Relaxed structures: Pna21 CdP2(010) on Pnna GeAsSe(001)

1 cell of CdP2(010) on 1 of GeAsSe(001), with [001] along [100]; the film is strained by +2.7% and −1.5% in the plane and −0.6% along its normal. The learned potential PET-MAD placed the film on the substrate, for up to three pairs of terminations. DFT then relaxed up to 6 Å on each side of the interface, with the rest of the substrate held and the rest of the film rigid, and the same atoms of each slab alone.

The interface (16 As, 14 Cd, 16 Ge, 28 P and 16 Se atoms), relaxed in r2SCAN+rVV10:
90
Lattice="5.0911 0 0 0 10.1889 0 0 0 56" pbc="T T F"
Se 4.739 1.583 6.658
Se 2.9 8.609 6.656
As 2.148 4.232 6.934
As 0.402 5.965 6.932
Ge 3.823 0 8.14
Ge 1.03 2.556 8.332
Ge 1.521 7.64 8.334
Ge 3.821 5.096 8.537
As 2.145 0.879 9.732
As 0.406 9.315 9.738
Se 4.718 3.491 10.012
Se 2.925 6.698 10.012
Se 2.181 3.502 12.635
Se 0.365 6.687 12.635
As 4.691 0.873 12.87
As 2.945 9.316 12.87
Ge 1.273 5.094 14.121
Ge 3.595 2.547 14.296
Ge 4.041 7.642 14.296
Ge 1.273 0 14.472
As 4.691 4.222 15.723
As 2.945 5.967 15.723
Se 2.181 1.592 15.958
Se 0.365 8.597 15.958
Se 4.726 1.592 18.557
Se 2.91 8.597 18.557
As 2.146 4.222 18.792
As 0.4 5.967 18.792
Ge 3.818 0 20.042
Ge 1.05 2.547 20.218
Ge 1.496 7.642 20.218
Ge 3.818 5.094 20.393
As 2.146 0.873 21.644
As 0.4 9.316 21.644
Se 4.726 3.502 21.879
Se 2.91 6.687 21.879
Se 0.325 6.619 24.451
Se 2.133 3.435 24.563
As 2.951 9.357 24.7
As 4.71 0.897 24.77
Ge 1.244 5.091 26.004
Ge 3.998 7.613 26.081
Ge 3.614 2.572 26.202
Ge 1.297 10.162 26.337
As 4.66 4.268 27.632
As 2.908 5.996 27.599
Se 0.416 8.459 27.749
Se 2.253 1.528 27.903
Cd 3.901 10.015 29.606
P 2.048 8.548 30.413
P 0.686 10.078 31.315
P 3.287 7.536 31.866
Cd 1.193 2.092 32.516
P 4.691 8.95 32.838
P 4.587 3.965 32.88
Cd 1.44 7.275 33.67
P 3.21 2.603 33.991
P 0.572 4.999 34.481
Cd 3.912 0.274 34.806
P 2.124 3.76 35.476
P 2.145 8.812 35.687
Cd 3.929 5.385 36.384
P 0.633 10.11 36.621
P 3.179 7.684 37.226
Cd 1.39 2.22 37.46
P 4.701 8.976 38.155
P 4.705 3.879 38.37
Cd 1.388 7.313 39.07
P 3.182 2.588 39.303
P 0.635 5.012 39.906
Cd 3.929 0.286 40.142
P 2.16 3.721 40.839
P 2.154 8.816 41.063
Cd 3.929 5.385 41.756
P 0.633 10.11 41.994
P 3.179 7.684 42.599
Cd 1.39 2.22 42.832
P 4.701 8.976 43.527
P 4.679 3.829 43.702
Cd 1.37 7.339 44.422
P 3.142 2.591 44.716
P 0.678 4.991 45.174
Cd 3.98 0.315 45.571
P 2.049 3.636 46.293
P 2.086 8.883 46.375
Cd 3.76 5.491 46.649
P 0.679 0.056 47.437
P 3.25 7.699 47.809
P 4.497 9.227 48.884
Cd 1.282 7.69 49.339

The strained slab of Pna21 CdP2(010) alone (14 Cd and 28 P atoms), relaxed in r2SCAN+rVV10:
42
Lattice="5.0911 0 0 0 10.1889 0 0 0 33.6" pbc="T T F"
Cd 3.828 10.109 7.136
P 1.931 8.588 7.477
P 0.726 10.102 8.599
P 3.22 7.549 8.918
Cd 1.201 2.153 9.756
P 4.627 8.934 10.013
P 4.582 4 10.081
Cd 1.434 7.294 10.805
P 3.228 2.627 11.205
P 0.58 5.033 11.675
Cd 3.901 0.274 11.998
P 2.12 3.783 12.674
P 2.131 8.815 12.858
Cd 3.924 5.399 13.565
P 0.628 10.124 13.802
P 3.173 7.697 14.407
Cd 1.384 2.234 14.64
P 4.695 8.989 15.336
P 4.699 3.893 15.551
Cd 1.383 7.327 16.251
P 3.176 2.601 16.484
P 0.63 5.026 17.086
Cd 3.923 0.299 17.323
P 2.155 3.735 18.019
P 2.149 8.83 18.243
Cd 3.924 5.399 18.937
P 0.628 10.124 19.174
P 3.173 7.697 19.779
Cd 1.384 2.234 20.012
P 4.695 8.989 20.708
P 4.673 3.843 20.882
Cd 1.365 7.353 21.603
P 3.136 2.605 21.897
P 0.673 5.005 22.355
Cd 3.974 0.329 22.752
P 2.043 3.649 23.474
P 2.081 8.897 23.556
Cd 3.754 5.505 23.829
P 0.674 0.07 24.618
P 3.244 7.713 24.989
P 4.491 9.241 26.064
Cd 1.277 7.704 26.52
